Relaxed structures: P-3m1 CaCd2P2(0001) on P63mc CdSe(10-10)

2 cells of CaCd2P2(0001) on 1 of CdSe(10-10), with [11-20] along [1-210]; the film is strained by +1.2% and −4.9% in the plane and +1.4% along its normal. The learned potential PET-MAD placed the film on the substrate, for up to three pairs of terminations. DFT then relaxed up to 6 Å on each side of the interface, with the rest of the substrate held and the rest of the film rigid, and the same atoms of each slab alone.

The interface (8 Ca, 28 Cd, 16 P and 12 Se atoms), relaxed in r2SCAN+rVV10:
64
Lattice="4.3285 0 0 0 7.0487 0 0 0 64" pbc="T T F"
Se 2.163 4.154 7.678
Cd 2.167 6.536 8.515
Cd 0 3.524 9.027
Se 0.001 0.805 9.146
Se 4.328 4.354 11.581
Cd 0.001 7.003 11.666
Se 2.164 0.87 12.858
Cd 2.164 3.523 12.858
Se 2.164 4.394 15.357
Cd 2.164 7.047 15.357
Se 0 0.87 16.607
Cd 0 3.523 16.607
Se 0 4.394 19.106
Cd 0 7.047 19.106
Se 2.164 0.87 20.355
Cd 2.164 3.523 20.355
Se 2.164 4.394 22.855
Cd 2.164 7.047 22.855
Se 4.328 0.903 24.024
Cd 0 3.55 24.132
Cd 4.32 0.025 26.501
Se 4.314 4.417 26.656
Se 2.155 0.927 27.666
Cd 2.149 3.619 27.988
Cd 2.147 6.732 30.019
Cd 4.31 2.897 30.293
P 2.146 4.206 30.592
P 4.311 0.586 31.138
Ca 4.309 5.326 32.649
Ca 2.145 1.745 32.698
P 4.309 2.956 34.359
P 2.144 6.458 34.374
Cd 4.309 0.536 35.25
Cd 2.144 4.061 35.25
Cd 4.309 2.979 37.175
Cd 2.145 6.503 37.175
P 4.308 0.578 38.066
P 2.144 4.102 38.066
Ca 2.145 1.757 39.768
Ca 4.309 5.281 39.768
P 4.309 2.939 41.474
P 2.145 6.463 41.474
Cd 4.309 0.536 42.362
Cd 2.144 4.061 42.362
Cd 4.309 2.979 44.286
Cd 2.145 6.503 44.286
P 4.308 0.578 45.177
P 2.144 4.102 45.177
Ca 2.145 1.757 46.88
Ca 4.309 5.281 46.88
P 4.309 2.939 48.585
P 2.145 6.463 48.585
Cd 4.309 0.536 49.473
Cd 2.144 4.061 49.473
Cd 4.309 2.979 51.398
Cd 2.145 6.503 51.398
P 4.308 0.573 52.268
P 2.144 4.097 52.268
Ca 2.145 1.736 53.95
Ca 4.309 5.261 53.95
P 4.307 2.937 55.754
P 2.143 6.462 55.754
Cd 4.307 0.525 56.349
Cd 2.143 4.05 56.349

The slab of P63mc CdSe(10-10) alone (12 Cd and 12 Se atoms), relaxed in r2SCAN+rVV10:
24
Lattice="4.3285 0 0 0 7.0487 0 0 0 33.6" pbc="T T F"
Se 2.163 4.154 6.623
Cd 2.167 6.536 7.46
Cd 0 3.524 7.971
Se 0.001 0.805 8.091
Se 4.328 4.354 10.525
Cd 0.001 7.003 10.611
Se 2.164 0.87 11.803
Cd 2.164 3.523 11.803
Se 2.164 4.394 14.302
Cd 2.164 7.047 14.302
Se 0 0.87 15.552
Cd 0 3.523 15.552
Se 0 4.394 18.051
Cd 0 7.047 18.051
Se 2.164 0.87 19.3
Cd 2.164 3.523 19.3
Se 2.164 4.394 21.799
Cd 2.164 7.047 21.799
Cd 0.001 3.473 22.985
Se 4.327 0.826 23.078
Se 0 4.322 25.507
Cd 4.328 7.039 25.633
Cd 2.163 3.006 26.132
Se 2.162 0.63 26.977

The strained slab of P-3m1 CaCd2P2(0001) alone (8 Ca, 16 Cd and 16 P atoms), relaxed in r2SCAN+rVV10:
40
Lattice="4.3285 0 0 0 7.0487 0 0 0 40.32" pbc="T T F"
Cd 4.303 2.982 7.104
Cd 2.14 6.507 7.104
P 4.304 0.57 7.725
P 2.14 4.095 7.724
Ca 2.14 1.774 9.511
Ca 4.305 5.299 9.512
P 4.305 2.943 11.211
P 2.141 6.467 11.211
Cd 4.305 0.534 12.087
Cd 2.141 4.059 12.087
Cd 4.306 2.977 14.012
Cd 2.142 6.501 14.012
P 4.305 0.575 14.902
P 2.14 4.1 14.902
Ca 2.141 1.755 16.605
Ca 4.306 5.279 16.605
P 4.306 2.937 18.31
P 2.142 6.461 18.31
Cd 4.305 0.534 19.198
Cd 2.141 4.059 19.198
Cd 4.306 2.977 21.123
Cd 2.142 6.501 21.123
P 4.305 0.575 22.014
P 2.14 4.1 22.014
Ca 2.141 1.755 23.716
Ca 4.306 5.279 23.716
P 4.306 2.937 25.422
P 2.142 6.461 25.422
Cd 4.305 0.534 26.31
Cd 2.141 4.059 26.31
Cd 4.306 2.977 28.235
Cd 2.142 6.501 28.235
P 4.305 0.57 29.105
P 2.14 4.095 29.105
Ca 2.142 1.734 30.787
Ca 4.306 5.258 30.787
P 4.304 2.935 32.591
P 2.139 6.46 32.591
Cd 4.303 0.523 33.186
Cd 2.139 4.048 33.186
